Relaxed point defects in Si21Ba7N32 (Pm)

Each is one defect in a periodic cell, named by the atoms that it adds and removes. Nearby atoms may have rearranged, and its site needn't be the most stable one. Unless it was free, the lattice is the bulk crystal's, which may come from another functional.

One Si vacancy (Ba14N64Si41), relaxed in r2SCAN:
119
Lattice="0.0245 5.767 -9.3453 0.0245 -5.767 -9.3453 -13.8744 0 -18.6785" pbc="T T T"
Si -10.873 0 -33.023
N -12.429 0 -32.39
Si -13.453 0 -31
N -9.815 0 -30.199
N -12.592 0 -29.537
Ba -12.95 -2.89 -29.208
Ba -12.95 2.89 -29.208
Si -11.018 0 -28.941
N -10.82 -1.444 -27.939
N -10.82 1.444 -27.939
N -13.156 -4.256 -26.406
N -13.202 -1.504 -26.373
N -13.202 1.504 -26.373
N -13.156 4.256 -26.406
Si -11.468 -4.325 -26.315
Si -11.514 -1.435 -26.317
Si -11.514 1.435 -26.317
Si -11.468 4.325 -26.315
N -10.892 -2.874 -25.503
N -10.956 0 -25.454
N -10.892 2.874 -25.503
N -8.09 -2.792 -24.885
N -8.09 2.792 -24.885
Ba -7.881 0 -24.57
Si -9.659 -2.863 -24.279
Si -9.659 2.863 -24.279
Si -10.945 0 -23.679
Si -3.946 0 -23.684
N -9.954 -4.301 -23.264
Ba -12.82 -2.887 -23.306
Ba -12.82 2.887 -23.306
N -9.954 4.301 -23.264
N -10.013 -1.457 -23.247
N -5.521 0 -23.169
N -10.013 1.457 -23.247
N -12.475 0 -23.034
N -7.55 -1.378 -21.891
N -7.55 1.378 -21.891
Si -6.54 0 -21.751
N -7.536 -4.358 -21.734
N -7.536 4.358 -21.734
Si -9.213 -4.326 -21.624
Si -9.214 -1.436 -21.638
Si -13.437 0 -21.615
Si -9.214 1.436 -21.638
Si -9.213 4.326 -21.624
N -9.775 -2.878 -20.783
N -9.781 0 -20.836
N -2.846 0 -20.843
N -9.775 2.878 -20.783
N -5.64 0 -20.309
N -12.537 0 -20.158
Ba -6.238 -2.638 -19.878
Ba -6.238 2.638 -19.878
Si -4.123 0 -19.655
Si -10.95 0 -19.566
Si -9.809 -2.949 -19.006
Si -9.809 2.949 -19.006
Ba -0.878 0 -18.679
N -10.691 -1.456 -18.553
N -3.815 -1.42 -18.596
N -3.815 1.42 -18.596
N -10.691 1.456 -18.553
N -8.282 -3.243 -18.39
N -8.282 3.243 -18.39
N -6.17 -4.413 -17.263
N -6.17 4.413 -17.263
N -6.253 -1.67 -17.078
N -6.253 1.67 -17.078
Si -4.416 -4.337 -16.994
Si -7.322 -2.985 -17.036
Si -4.602 -1.455 -16.998
Si -4.602 1.455 -16.998
Si -7.322 2.985 -17.036
Si -4.416 4.337 -16.994
N -3.966 -2.9 -16.176
N -3.966 2.9 -16.176
N -10.941 0 -16.107
N -4.126 0 -16.1
Ba -7.799 0 -15.579
N -1.174 -2.858 -15.525
N -1.174 2.858 -15.525
Ba -0.768 0 -15.227
Si -2.72 -2.884 -14.934
Si -2.72 2.884 -14.934
Si -4.018 0 -14.31
N -3.027 -4.313 -13.914
Ba -5.918 -2.834 -13.947
N -3.065 -1.459 -13.931
N -3.065 1.459 -13.931
Ba -5.918 2.834 -13.947
N -3.027 4.313 -13.914
N -5.486 0 -13.518
N -0.58 -4.394 -12.355
N -0.633 -1.363 -12.387
N -0.633 1.363 -12.387
N -0.58 4.394 -12.355
Si -2.258 -4.327 -12.3
Si -2.306 -1.456 -12.32
Si -6.659 0 -12.277
Si -2.306 1.456 -12.32
Si -2.258 4.327 -12.3
N -2.871 -2.892 -11.468
N -2.993 0 -11.548
N -2.871 2.892 -11.468
N -5.856 0 -10.523
Si -4.093 0 -10.244
Si -2.868 -2.918 -9.702
Si -2.868 2.918 -9.702
N -3.759 -1.422 -9.26
Ba -0.909 0 -9.329
N -3.759 1.422 -9.26
N -1.343 -2.91 -9.04
N -1.343 2.91 -9.04
Si -6.558 0 -8.932
Si -0.324 -2.895 -7.65
Si -0.324 2.895 -7.65
N -3.916 0 -6.797
Ba -0.78 0 -5.862
